Relaxed structures from a DFT study of an adatom of Ti on free-standing monolayer 1T-PtSe2

They can include metastable forms and reference structures, such as a clean host or a free molecule. Learned potentials proposed many of the starting structures, and made any amorphous part.

A slab (Pt25Se50Ti, charge +2), relaxed in HSE06:
76
Lattice="18.4601 0 0 -9.23 15.9869 0 0 0 19" pbc="T T F"
Se 5.506 13.574 7.734
Se 5.522 7.392 7.838
Se 9.231 7.432 7.842
Se 7.38 10.666 7.836
Se 7.404 4.205 7.922
Se 1.825 7.437 7.907
Se 12.947 7.477 7.949
Se 3.642 10.608 7.852
Se -0.012 10.671 7.948
Se 11.083 10.698 7.898
Se 5.53 1.042 7.979
Se 9.283 1.05 8.001
Se 3.622 4.191 7.981
Se 11.176 4.192 8.021
Se -1.861 7.492 7.99
Se -3.686 10.692 7.956
Se -5.529 13.878 7.981
Se -1.841 13.869 7.973
Se 1.843 13.876 7.962
Se 9.245 13.944 8.022
Se 1.783 1.031 8.105
Se -0.062 4.234 8.074
Se 13.059 1.077 8.215
Se 14.813 4.304 8.166
Se 16.611 1.111 8.259
Pt 5.529 9.544 9.113
Pt 9.216 9.582 9.143
Pt 5.541 3.187 9.249
Pt 3.688 6.372 9.201
Pt 7.385 6.371 9.167
Pt 11.067 6.414 9.212
Pt -5.551 9.625 9.231
Pt 1.838 9.575 9.214
Pt 3.673 12.713 9.195
Pt 7.363 12.713 9.173
Pt 7.402 0.004 9.281
Pt 9.255 3.189 9.279
Pt 0.001 6.44 9.286
Pt -3.707 6.484 9.347
Pt -1.849 9.631 9.274
Pt -7.379 12.788 9.264
Pt -3.685 12.806 9.278
Pt 0.005 12.796 9.264
Pt 5.553 15.734 9.291
Pt -5.522 15.983 9.322
Pt 1.874 15.977 9.332
Pt 1.832 3.196 9.356
Pt 12.949 3.253 9.485
Pt -9.191 15.951 9.503
Pt -1.854 3.375 9.573
Se 7.376 8.507 10.437
Se 5.535 11.633 10.445
Se 5.553 5.34 10.512
Se 9.219 5.36 10.519
Se 3.721 8.506 10.461
Se 11.031 8.545 10.484
Se 1.843 11.688 10.547
Se 9.22 11.666 10.514
Se 3.717 2.149 10.616
Se 7.39 2.157 10.56
Se 1.864 5.368 10.583
Se 12.852 5.466 10.644
Se -3.72 8.62 10.592
Se 0.006 8.561 10.571
Se -5.549 11.727 10.557
Se -1.839 11.747 10.579
Se 3.706 14.783 10.572
Se -3.668 14.931 10.593
Se 0.011 14.917 10.583
Ti 16.213 1.059 10.746
Se 11.061 2.131 10.666
Se -1.82 5.538 10.702
Se -7.319 14.864 10.66
Se 0.044 2.155 10.946
Se 7.476 14.67 10.871
Se 14.732 2.881 11.266

A slab (Pt25Se50Ti, charge +2), relaxed in HSE06:
76
Lattice="18.4601 0 0 -9.23 15.9869 0 0 0 19" pbc="T T F"
Se 0.159 4.368 7.584
Se 5.577 7.438 7.625
Se 1.864 7.481 7.632
Se 3.683 10.632 7.632
Se 5.527 13.666 7.583
Se 5.52 1.047 7.723
Se 3.686 4.23 7.681
Se 7.419 4.238 7.695
Se 9.269 7.443 7.695
Se -1.871 7.474 7.718
Se -3.704 10.673 7.736
Se -0.014 10.666 7.7
Se 7.409 10.68 7.681
Se 11.083 10.684 7.723
Se -5.552 13.864 7.747
Se -1.865 13.858 7.736
Se 1.822 13.87 7.717
Se 1.785 1.039 7.775
Se 9.238 1.053 7.759
Se 16.565 1.095 7.841
Se 11.202 4.19 7.838
Se 12.937 7.46 7.759
Se 9.223 13.922 7.775
Se 12.929 1.094 7.9
Se 14.747 4.243 7.901
Pt 3.718 6.398 8.931
Pt 5.549 9.569 8.93
Pt 3.678 0.005 9.049
Pt 7.368 -0.001 9.041
Pt 1.87 3.234 8.994
Pt 5.544 3.197 8.994
Pt -1.762 3.351 9.02
Pt 0.035 6.434 8.965
Pt 7.405 6.383 8.978
Pt -5.545 9.607 9.041
Pt -1.851 9.607 9.022
Pt 1.849 9.591 8.97
Pt 9.233 9.587 8.994
Pt 3.676 12.74 8.964
Pt -3.705 12.797 9.046
Pt -0.015 12.786 9.022
Pt 7.364 12.751 8.993
Pt 11.065 12.8 9.049
Pt 5.448 15.838 9.019
Pt 9.246 3.184 9.056
Pt -3.694 6.432 9.091
Pt 11.096 6.388 9.056
Pt 1.813 15.97 9.09
Pt 18.447 0.008 9.153
Pt 12.946 3.184 9.311
Se 3.719 8.511 10.233
Se 7.368 2.15 10.321
Se 3.692 2.16 10.327
Se 5.546 5.343 10.272
Se 9.221 5.334 10.335
Se -1.784 5.395 10.329
Se 1.887 5.371 10.27
Se 0.017 8.535 10.297
Se 7.376 8.513 10.272
Se 11.052 8.531 10.321
Se -5.558 11.733 10.345
Se -1.85 11.726 10.335
Se 1.847 11.705 10.297
Se 5.522 11.667 10.269
Se 9.205 11.71 10.327
Se 3.666 14.835 10.328
Se -3.71 14.934 10.345
Ti 16.093 1.367 10.427
Se 11.009 2.099 10.449
Se 12.916 5.403 10.45
Se -3.692 8.569 10.355
Se -7.383 14.921 10.383
Se -0.037 14.9 10.354
Se 0.031 2.188 10.523
Se 7.35 14.867 10.523
Se 14.281 2.413 11.417

A slab (Pt25Se50Ti, charge +2, net moment 2 μB), relaxed in HSE06:
76
Lattice="18.4601 0 0 -9.23 15.9869 0 0 0 19" pbc="T T F"
Se 0.147 4.357 7.601
Se 5.573 7.44 7.627
Se 1.861 7.481 7.637
Se 3.681 10.635 7.637
Se 5.53 13.682 7.601
Se 5.518 1.046 7.729
Se 3.682 4.229 7.687
Se 7.416 4.239 7.695
Se 9.267 7.445 7.695
Se -1.874 7.473 7.728
Se -3.703 10.673 7.743
Se -0.016 10.667 7.706
Se 7.408 10.684 7.686
Se 11.083 10.685 7.728
Se -1.865 13.858 7.743
Se 1.821 13.873 7.728
Se 1.783 1.036 7.791
Se 9.238 1.053 7.765
Se 11.199 4.193 7.84
Se 12.937 7.46 7.765
Se -5.551 13.863 7.756
Se 9.225 13.925 7.791
Se 12.934 1.089 7.919
Se 16.564 1.095 7.881
Se 14.755 4.241 7.92
Pt 3.716 6.398 8.934
Pt 5.547 9.57 8.934
Pt 7.367 -0.001 9.047
Pt 1.87 3.232 9.006
Pt 5.543 3.198 8.997
Pt 0.032 6.432 8.974
Pt 7.402 6.384 8.978
Pt -5.546 9.607 9.047
Pt -1.851 9.607 9.03
Pt 1.848 9.591 8.975
Pt 9.232 9.587 8.997
Pt 3.676 12.743 8.973
Pt -0.015 12.787 9.03
Pt 7.366 12.752 9.006
Pt 3.68 0.004 9.06
Pt 9.242 3.186 9.058
Pt -1.758 3.354 9.057
Pt -3.696 6.434 9.103
Pt 11.092 6.39 9.058
Pt -3.703 12.796 9.054
Pt 11.067 12.798 9.059
Pt 5.447 15.833 9.057
Pt 1.811 15.971 9.102
Pt 18.453 0.004 9.178
Pt 12.94 3.187 9.315
Se 3.719 8.511 10.237
Se 3.696 2.161 10.336
Se 7.367 2.152 10.325
Se 5.546 5.344 10.273
Se 9.217 5.337 10.336
Se 1.887 5.372 10.276
Se 0.018 8.536 10.303
Se 7.375 8.513 10.273
Se 11.05 8.532 10.325
Se -1.849 11.726 10.343
Se 1.847 11.704 10.303
Se 5.522 11.667 10.276
Se 9.207 11.706 10.335
Se -1.785 5.408 10.351
Se -3.694 8.572 10.363
Se -5.557 11.731 10.354
Se 3.654 14.829 10.35
Se -7.375 14.916 10.398
Se -3.707 14.934 10.354
Se -0.04 14.9 10.363
Ti 16.119 1.351 10.457
Se 11.003 2.106 10.456
Se 12.908 5.405 10.456
Se 7.358 14.852 10.55
Se 0.047 2.189 10.55
Se 14.289 2.409 11.399

A slab (Pt25Se50Ti, charge +2), relaxed in HSE06:
76
Lattice="18.4601 0 0 -9.23 15.9869 0 0 0 19" pbc="T T F"
Se 0.159 4.366 7.583
Se 5.577 7.438 7.623
Se 1.865 7.481 7.63
Se 3.684 10.632 7.63
Se 5.528 13.667 7.583
Se 5.519 1.046 7.723
Se 3.685 4.229 7.68
Se 7.419 4.238 7.691
Se 9.27 7.444 7.691
Se -1.87 7.474 7.716
Se -3.703 10.673 7.736
Se -0.014 10.666 7.699
Se 7.41 10.681 7.68
Se 11.084 10.685 7.723
Se -5.551 13.863 7.748
Se -1.864 13.857 7.736
Se 1.823 13.869 7.716
Se 1.785 1.037 7.777
Se 9.239 1.052 7.756
Se 16.567 1.093 7.843
Se 11.204 4.19 7.834
Se 12.938 7.46 7.757
Se 9.224 13.923 7.777
Se 12.931 1.093 7.9
Se 14.75 4.242 7.9
Pt 3.718 6.397 8.929
Pt 5.549 9.569 8.929
Pt 1.87 3.234 8.994
Pt 5.545 3.197 8.992
Pt -1.76 3.349 9.021
Pt 0.036 6.433 8.963
Pt 7.406 6.383 8.974
Pt -5.544 9.607 9.04
Pt -1.85 9.607 9.022
Pt 1.85 9.59 8.969
Pt 9.234 9.587 8.992
Pt 3.677 12.739 8.963
Pt -3.703 12.796 9.046
Pt -0.014 12.786 9.022
Pt 7.365 12.751 8.994
Pt 5.45 15.838 9.021
Pt -1.861 15.985 9.04
Pt 3.679 0.005 9.051
Pt 9.247 3.184 9.052
Pt -3.692 6.431 9.089
Pt 11.096 6.387 9.052
Pt 11.066 12.799 9.051
Pt 1.814 15.969 9.089
Pt 18.448 0.007 9.157
Pt 12.947 3.183 9.308
Se 3.72 8.51 10.231
Se 3.693 2.161 10.327
Se 7.37 2.15 10.319
Se 5.548 5.343 10.269
Se 9.222 5.334 10.331
Se -1.783 5.394 10.328
Se 1.888 5.371 10.268
Se 0.018 8.535 10.296
Se 7.377 8.512 10.269
Se 11.053 8.53 10.319
Se -5.557 11.732 10.346
Se -1.848 11.725 10.335
Se 1.848 11.704 10.296
Se 5.523 11.667 10.268
Se 9.205 11.709 10.327
Se 3.667 14.835 10.328
Se -3.708 14.934 10.346
Ti 16.093 1.367 10.433
Se 11.01 2.1 10.446
Se 12.917 5.403 10.447
Se -3.691 8.568 10.353
Se -7.382 14.92 10.385
Se -0.035 14.899 10.353
Se 0.031 2.188 10.525
Se 7.351 14.866 10.525
Se 14.278 2.414 11.417

A slab (Pt25Se50Ti, charge -1, net moment 1 μB), relaxed in r2SCAN+rVV10:
76
Lattice="18.4222 0 0 -9.2111 15.9541 0 0 0 19" pbc="T T F"
Se 5.53 13.535 7.799
Se 14.464 4.457 7.886
Se 9.134 7.438 7.895
Se 12.86 7.504 7.932
Se 7.345 10.616 7.922
Se 11.033 10.638 7.913
Se 9.247 1.069 8.036
Se 7.345 4.227 7.993
Se 11.043 4.225 7.991
Se 1.841 7.41 8.019
Se 5.471 7.387 7.972
Se -1.838 7.46 8.017
Se 0.016 10.643 7.992
Se 3.651 10.601 7.957
Se -3.676 10.665 7.97
Se -1.814 13.845 8.006
Se -5.5 13.851 8.02
Se 1.871 13.857 8.014
Se 9.222 13.866 8.018
Se 5.531 1.054 8.058
Se 3.589 4.186 8.118
Se 1.871 1.056 8.17
Se 13.016 1.104 8.201
Se -0.038 4.167 8.228
Se 16.59 1.146 8.281
Pt 11.008 6.423 9.232
Pt 9.188 9.563 9.236
Pt 9.205 3.197 9.34
Pt 7.34 6.369 9.287
Pt -3.736 6.479 9.329
Pt 5.509 9.541 9.255
Pt -5.546 9.612 9.269
Pt -1.84 9.602 9.314
Pt 1.838 9.559 9.32
Pt -7.344 12.74 9.3
Pt 3.695 12.73 9.294
Pt 7.38 12.704 9.26
Pt -3.658 12.771 9.325
Pt 0.026 12.772 9.323
Pt 7.404 0 9.355
Pt 11.092 0.01 9.381
Pt 5.525 3.174 9.372
Pt 12.855 3.284 9.432
Pt -0.012 6.409 9.387
Pt 3.656 6.351 9.37
Pt 5.546 15.839 9.424
Pt -5.487 15.93 9.423
Pt 16.407 3.445 9.488
Pt -9.106 15.841 9.522
Pt 1.831 3.141 9.554
Se 9.202 5.355 10.606
Se 12.804 5.472 10.636
Se 3.692 8.51 10.631
Se 7.361 8.504 10.583
Se 11.03 8.532 10.565
Se -3.711 8.604 10.647
Se 5.539 11.649 10.581
Se -5.507 11.7 10.635
Se -1.821 11.713 10.643
Se 9.233 11.662 10.603
Ti 16.421 1.313 10.723
Se 7.381 2.126 10.683
Se 11.027 2.14 10.719
Se 5.532 5.313 10.675
Se -1.906 5.52 10.728
Se -0.018 8.551 10.67
Se 1.852 11.691 10.651
Se 3.711 14.814 10.669
Se -3.619 14.864 10.696
Se 0.026 14.88 10.669
Se 3.758 2.093 10.78
Se 1.812 5.346 10.762
Se -7.234 14.747 10.767
Se 7.36 14.743 10.846
Se 0.445 1.744 11.201
Se 14.609 2.911 11.183

A slab (Pt25Se50Ti, charge -1, net moment 1 μB), relaxed in r2SCAN+rVV10:
76
Lattice="18.4222 0 0 -9.2111 15.9541 0 0 0 19" pbc="T T F"
Se 12.62 1.213 7.712
Se 14.472 4.42 7.712
Se 10.962 4.309 7.808
Se 9.144 1.066 7.883
Se 7.278 4.313 7.894
Se 9.116 7.497 7.894
Se 12.862 7.504 7.883
Se 5.512 1.069 7.987
Se -1.812 7.418 7.99
Se 5.45 7.491 8.032
Se -3.665 10.628 7.977
Se 0.027 10.622 8.002
Se 11.043 10.648 7.987
Se -1.825 13.815 7.977
Se 1.881 13.816 7.99
Se 3.603 4.249 8.072
Se 1.818 7.419 8.075
Se 3.696 10.672 8.075
Se 7.334 10.711 8.071
Se -5.496 13.811 8.058
Se 1.864 1.03 8.189
Se -0.03 4.13 8.245
Se 9.252 13.826 8.189
Se 5.62 13.918 8.246
Se 16.686 1.004 8.318
Pt 12.743 3.28 9.113
Pt 11.015 0.037 9.225
Pt 9.152 3.224 9.168
Pt 10.996 6.418 9.168
Pt 14.688 6.398 9.224
Pt 7.375 0.002 9.282
Pt 5.517 3.199 9.307
Pt 7.323 6.41 9.273
Pt -5.524 9.568 9.282
Pt -1.83 9.555 9.308
Pt 9.201 9.578 9.307
Pt -3.636 12.736 9.333
Pt 0.023 12.763 9.308
Pt 14.624 0.101 9.388
Pt 16.437 3.241 9.388
Pt -0.025 6.355 9.399
Pt 3.651 6.377 9.396
Pt 1.842 9.574 9.366
Pt 5.515 9.606 9.396
Pt -7.296 12.707 9.415
Pt 3.696 12.8 9.399
Pt -5.441 15.921 9.415
Pt 1.86 3.141 9.543
Pt 7.422 12.775 9.543
Pt -8.969 15.815 9.649
Se 10.972 2.176 10.501
Se 9.191 5.331 10.516
Se 12.813 5.366 10.501
Se 7.388 2.145 10.571
Se -1.969 5.347 10.631
Se -3.69 8.494 10.608
Se 11.048 8.485 10.57
Se -1.802 11.678 10.638
Se 0.011 14.905 10.608
Se 3.597 14.988 10.631
Se 3.808 2.1 10.745
Se 14.468 2.285 10.671
Se 5.538 5.315 10.653
Se -0.017 8.512 10.67
Se 3.677 8.515 10.708
Se 7.379 8.503 10.653
Se -5.437 11.639 10.689
Se 9.298 11.608 10.745
Se 1.832 11.715 10.67
Se -3.586 14.845 10.689
Se 1.822 5.323 10.769
Se 5.513 11.717 10.769
Se -7.118 14.747 10.841
Ti 16.608 1.048 10.85
Se 0.529 1.765 11.288
Se 7.948 14.615 11.288

A slab (Pt25Se50Ti, charge -1, net moment 1 μB), relaxed in r2SCAN+rVV10:
76
Lattice="18.4222 0 0 -9.2111 15.9541 0 0 0 19" pbc="T T F"
Se 14.483 4.403 7.796
Se 5.591 1.07 7.929
Se 9.218 1.085 7.909
Se 2.148 1.204 7.886
Se 7.396 4.331 7.892
Se 11.04 4.294 7.916
Se 12.923 1.039 8.014
Se 3.658 4.282 7.99
Se -1.834 7.411 8.015
Se 1.823 7.416 8.037
Se 5.51 7.485 7.993
Se 9.184 7.529 7.972
Se 12.877 7.498 7.956
Se -3.691 10.624 7.993
Se -0.003 10.607 8.006
Se 11.02 10.661 8.022
Se -5.521 13.819 8.018
Se -1.825 13.809 7.969
Se 1.847 13.796 8.019
Se 3.67 10.642 8.06
Se 7.353 10.758 8.119
Se -0.032 4.133 8.203
Se 5.504 13.813 8.174
Se 9.152 13.91 8.233
Se 16.642 1.016 8.283
Pt 5.58 3.215 9.229
Pt 9.21 3.221 9.232
Pt 3.791 0 9.328
Pt 7.409 0.003 9.266
Pt 12.835 3.217 9.254
Pt 3.688 6.388 9.34
Pt 7.368 6.419 9.286
Pt 11.03 6.418 9.254
Pt 14.699 6.394 9.293
Pt -1.851 9.55 9.324
Pt 12.883 9.588 9.321
Pt -0.01 12.741 9.324
Pt -3.664 12.752 9.314
Pt 1.807 15.95 9.296
Pt 1.938 3.183 9.432
Pt 16.464 3.232 9.423
Pt -0.016 6.346 9.382
Pt 1.82 9.547 9.355
Pt 5.509 9.587 9.373
Pt 9.195 9.618 9.372
Pt 3.64 12.746 9.423
Pt -7.343 12.765 9.391
Pt 0.305 0.028 9.494
Pt 5.373 15.926 9.52
Pt 7.328 12.802 9.557
Se 3.86 2.134 10.634
Se 7.398 2.141 10.561
Se 11.006 2.134 10.596
Se 5.559 5.312 10.604
Se 9.206 5.331 10.58
Se 12.841 5.336 10.577
Se 11.047 8.506 10.632
Se -1.844 11.68 10.644
Se -3.592 14.872 10.645
Se -0.012 14.88 10.632
Ti 16.874 1.082 10.73
Se -1.928 5.336 10.668
Se 1.862 5.338 10.719
Se -3.701 8.508 10.651
Se -0.026 8.495 10.669
Se 3.673 8.503 10.684
Se 7.357 8.511 10.676
Se -5.483 11.698 10.673
Se 1.783 11.662 10.696
Se -7.164 14.851 10.73
Se 14.606 2.203 10.844
Se 5.455 11.657 10.782
Se 9.246 11.718 10.765
Se 3.489 14.853 10.765
Se 0.741 1.856 11.19
Se 6.811 14.704 11.204

A slab (Pt25Se50Ti, charge -1, net moment 3 μB), relaxed in r2SCAN+rVV10:
76
Lattice="18.4222 0 0 -9.2111 15.9541 0 0 0 19" pbc="T T F"
Se 14.469 4.425 7.789
Se 5.541 1.069 7.931
Se 9.221 1.083 7.909
Se 7.372 4.293 7.887
Se 11.053 4.259 7.906
Se 5.494 7.454 7.943
Se 9.16 7.5 7.899
Se 12.867 7.502 7.903
Se -3.69 10.638 7.936
Se 0.002 10.622 7.946
Se 11.022 10.651 7.939
Se -1.831 13.824 7.927
Se 1.957 1.118 8.021
Se 12.945 1.073 8.046
Se 3.653 4.26 7.976
Se -1.837 7.429 7.97
Se 1.829 7.413 7.982
Se 3.67 10.631 7.967
Se 7.356 10.72 8.013
Se 5.523 13.735 8.007
Se -5.524 13.829 7.972
Se 1.851 13.825 7.963
Se 9.174 13.895 8.116
Se -0.054 4.139 8.187
Se 16.59 1.07 8.341
Pt 7.391 0.004 9.244
Pt 5.552 3.201 9.241
Pt 9.205 3.212 9.228
Pt 7.354 6.401 9.244
Pt 11.021 6.419 9.202
Pt 11.034 0.005 9.282
Pt 12.838 3.244 9.282
Pt -0.015 6.374 9.341
Pt 3.673 6.377 9.306
Pt 14.693 6.428 9.264
Pt -1.849 9.572 9.27
Pt 1.827 9.556 9.287
Pt 5.51 9.576 9.286
Pt 9.192 9.597 9.282
Pt 12.878 9.597 9.258
Pt 3.658 12.744 9.322
Pt -7.347 12.753 9.316
Pt -3.667 12.76 9.268
Pt -0.003 12.757 9.267
Pt -5.462 15.947 9.32
Pt 1.88 3.16 9.442
Pt 16.436 3.327 9.434
Pt 7.348 12.782 9.418
Pt -9.027 15.903 9.53
Pt 5.422 15.897 9.479
Se 9.203 5.34 10.546
Se 7.385 2.134 10.561
Se 11.006 2.134 10.604
Se 5.545 5.313 10.587
Se 12.827 5.391 10.561
Se -3.704 8.547 10.604
Se -0.02 8.526 10.618
Se 3.676 8.509 10.614
Se 7.355 8.509 10.601
Se 11.039 8.516 10.564
Se -5.492 11.7 10.616
Se -1.839 11.697 10.59
Se 1.806 11.68 10.619
Se -3.614 14.873 10.61
Se -0.016 14.883 10.588
Se 3.819 2.119 10.651
Se 1.844 5.335 10.682
Se -1.919 5.426 10.654
Se 5.483 11.663 10.666
Se 9.24 11.694 10.668
Se -7.201 14.807 10.709
Se 3.562 14.842 10.678
Ti 16.69 1.227 10.867
Se 14.591 2.538 10.992
Se 7.011 14.726 11.059
Se 0.62 1.789 11.211

A slab (Pt25Se50Ti, charge -1, net moment 5 μB), relaxed in r2SCAN+rVV10:
76
Lattice="18.4222 0 0 -9.2111 15.9541 0 0 0 19" pbc="T T F"
Se 5.536 1.067 7.829
Se 9.238 1.079 7.828
Se 3.705 4.275 7.83
Se 7.39 4.273 7.803
Se 11.002 4.295 7.795
Se 5.529 7.438 7.822
Se 9.193 7.484 7.825
Se 12.897 7.451 7.84
Se -3.683 10.632 7.839
Se 0.005 10.624 7.839
Se -1.833 13.822 7.828
Se 1.921 1.115 7.926
Se 14.673 4.282 7.923
Se -1.834 7.433 7.879
Se 1.847 7.418 7.852
Se 3.688 10.624 7.853
Se 11.033 10.642 7.866
Se 7.383 10.711 7.922
Se 5.54 13.716 7.937
Se -5.535 13.82 7.88
Se 1.86 13.82 7.871
Se 12.995 1.055 8.033
Se -0.053 4.171 8.059
Se 9.176 13.888 8.07
Se 16.591 1.065 8.382
Pt 7.387 0.003 9.144
Pt 5.549 3.196 9.14
Pt 7.373 6.385 9.149
Pt 11.043 6.397 9.145
Pt 9.223 3.201 9.153
Pt -3.697 6.41 9.215
Pt 0.01 6.397 9.231
Pt 3.693 6.374 9.175
Pt -5.526 9.576 9.169
Pt -1.84 9.575 9.175
Pt 1.841 9.556 9.169
Pt 5.525 9.558 9.173
Pt 9.209 9.582 9.206
Pt -7.343 12.743 9.247
Pt 3.662 12.725 9.229
Pt -3.669 12.758 9.17
Pt -0.001 12.754 9.166
Pt 1.827 15.949 9.208
Pt -5.477 15.95 9.213
Pt 1.867 3.177 9.293
Pt 12.904 3.204 9.269
Pt 7.351 12.749 9.356
Pt -1.885 3.346 9.487
Pt 5.415 15.842 9.466
Pt -9.036 15.897 9.478
Se 3.779 2.132 10.527
Se 7.386 2.126 10.469
Se 11.03 2.132 10.523
Se 5.548 5.309 10.477
Se 9.212 5.327 10.472
Se 12.845 5.368 10.512
Se -3.688 8.547 10.513
Se 0.004 8.539 10.513
Se 3.686 8.496 10.492
Se 7.362 8.494 10.503
Se 11.059 8.505 10.496
Se -5.481 11.677 10.516
Se -1.836 11.699 10.492
Se 1.806 11.667 10.514
Se -3.627 14.878 10.501
Se -0.026 14.877 10.493
Se 1.869 5.339 10.551
Se -1.844 5.491 10.623
Se 5.475 11.62 10.576
Se 9.251 11.676 10.606
Se -7.196 14.807 10.632
Se 3.535 14.806 10.614
Ti 16.608 1.06 10.932
Se 6.931 14.593 11.076
Se 0.457 1.83 11.153
Se 14.806 2.625 11.205

A slab (Pt25Se50Ti, charge -1, net moment 1 μB), relaxed in r2SCAN+rVV10:
76
Lattice="18.4222 0 0 -9.2111 15.9541 0 0 0 19" pbc="T T F"
Se 0.211 4.403 7.422
Se 5.505 13.565 7.421
Se 3.754 4.278 7.548
Se 1.818 1.067 7.59
Se 5.531 1.065 7.61
Se 16.56 1.074 7.588
Se 7.403 4.254 7.614
Se -1.876 7.434 7.646
Se 5.555 7.432 7.57
Se 9.229 7.421 7.615
Se 1.852 7.481 7.59
Se -3.694 10.637 7.623
Se -0.002 10.638 7.626
Se 3.659 10.61 7.592
Se 7.386 10.582 7.56
Se 11.057 10.631 7.612
Se -5.532 13.831 7.599
Se -1.848 13.836 7.622
Se 9.2 13.841 7.587
Se 1.837 13.863 7.646
Se 9.231 1.067 7.689
Se 12.904 7.428 7.69
Se 12.911 1.16 7.848
Se 11.161 4.194 7.78
Se 14.663 4.196 7.846
Pt 3.671 0.011 8.917
Pt -1.763 3.242 8.867
Pt 1.872 3.234 8.861
Pt 5.533 3.197 8.921
Pt 0.017 6.404 8.914
Pt 3.692 6.381 8.893
Pt 7.376 6.379 8.935
Pt 1.841 9.574 8.946
Pt 5.531 9.568 8.895
Pt 9.211 9.566 8.925
Pt 3.675 12.738 8.915
Pt 7.348 12.717 8.868
Pt -3.694 12.77 8.938
Pt -0.007 12.768 8.95
Pt 11.04 12.77 8.918
Pt 5.522 15.861 8.868
Pt -9.211 15.95 8.93
Pt 7.36 0.001 8.961
Pt 11.049 0.002 9.04
Pt 9.211 3.184 9.011
Pt -3.686 6.385 9.041
Pt 11.06 6.387 9.011
Pt -5.53 9.581 8.963
Pt -1.848 9.578 8.95
Pt 12.868 3.208 9.308
Se 3.667 2.146 10.229
Se 1.857 5.335 10.213
Se 5.521 5.322 10.239
Se 3.696 8.502 10.231
Se 7.363 8.513 10.242
Se 5.518 11.681 10.219
Se 9.192 11.706 10.236
Se -7.373 14.894 10.239
Ti 15.722 1.561 10.33
Se 7.339 2.128 10.286
Se -1.775 5.294 10.256
Se 9.192 5.33 10.311
Se -3.678 8.547 10.304
Se -0.013 8.515 10.287
Se 11.039 8.534 10.288
Se -5.542 11.719 10.26
Se -1.852 11.707 10.267
Se 1.83 11.709 10.287
Se 3.738 14.847 10.256
Se -3.708 14.897 10.259
Se -0.03 14.868 10.302
Se 7.387 14.945 10.335
Se -0.064 2.064 10.355
Se 10.94 2.087 10.447
Se 12.874 5.438 10.446
Se 14.023 2.547 11.579

A slab (Pt25Se50Ti, charge -2, net moment 2 μB), relaxed in r2SCAN+rVV10:
76
Lattice="18.4222 0 0 -9.2111 15.9541 0 0 0 19" pbc="T T F"
Se 5.267 13.98 7.734
Se 12.859 1.072 7.846
Se 11.009 4.202 7.837
Se 11.079 10.295 7.835
Se 9.136 1.059 7.896
Se 14.733 4.236 7.863
Se 7.336 4.261 7.938
Se -1.815 7.434 7.914
Se 12.924 7.387 7.877
Se 9.18 7.459 7.944
Se 0.008 10.644 7.923
Se -1.879 13.848 7.943
Se 1.794 13.822 7.885
Se 16.637 1.048 7.99
Se 5.505 1.082 7.983
Se 0.028 4.26 7.983
Se 3.67 4.259 8.008
Se 1.867 7.455 7.952
Se 5.549 7.47 7.986
Se -3.678 10.629 7.953
Se 3.723 10.639 7.955
Se 1.814 1.075 8.152
Se 7.46 10.721 8.161
Se -5.636 13.835 8.173
Se 9.282 13.768 8.265
Pt 11.023 0.004 9.186
Pt 14.68 0.036 9.201
Pt 9.185 3.177 9.224
Pt 12.874 3.181 9.18
Pt -3.662 6.347 9.216
Pt 11.064 6.328 9.182
Pt -0.019 12.77 9.244
Pt 3.653 12.789 9.227
Pt 7.329 -0.002 9.29
Pt -1.852 3.221 9.263
Pt 5.513 3.203 9.311
Pt 0.016 6.399 9.277
Pt 3.698 6.412 9.302
Pt 7.369 6.381 9.295
Pt -5.473 9.486 9.273
Pt -1.821 9.561 9.251
Pt 1.856 9.59 9.261
Pt 5.547 9.601 9.334
Pt -3.67 12.744 9.317
Pt 1.836 3.23 9.384
Pt 9.265 9.494 9.39
Pt 11.18 12.492 9.45
Pt 7.27 12.826 9.399
Pt 3.633 0.003 9.481
Pt -0.056 0.151 9.527
Se 11.044 2.12 10.516
Se 14.704 2.156 10.548
Se 12.903 5.291 10.514
Se 3.641 14.916 10.522
Se 7.368 2.133 10.604
Se -1.838 5.34 10.59
Se 5.523 5.332 10.638
Se 9.237 5.294 10.554
Se 1.85 5.391 10.649
Se -3.619 8.443 10.589
Se 11.14 8.36 10.589
Se 0.016 8.526 10.586
Se 3.674 8.535 10.617
Se -1.815 11.667 10.601
Se 1.83 11.715 10.581
Se 5.449 11.763 10.624
Se -0.001 14.895 10.558
Se 3.705 2.187 10.703
Se 7.357 8.492 10.681
Se -5.378 11.552 10.674
Ti 9.356 13.599 10.717
Se -3.669 14.861 10.672
Se -0.061 2.346 10.757
Se 7.207 14.948 10.812
Se 9.816 11.204 11.146
Se -7.552 15.452 11.266
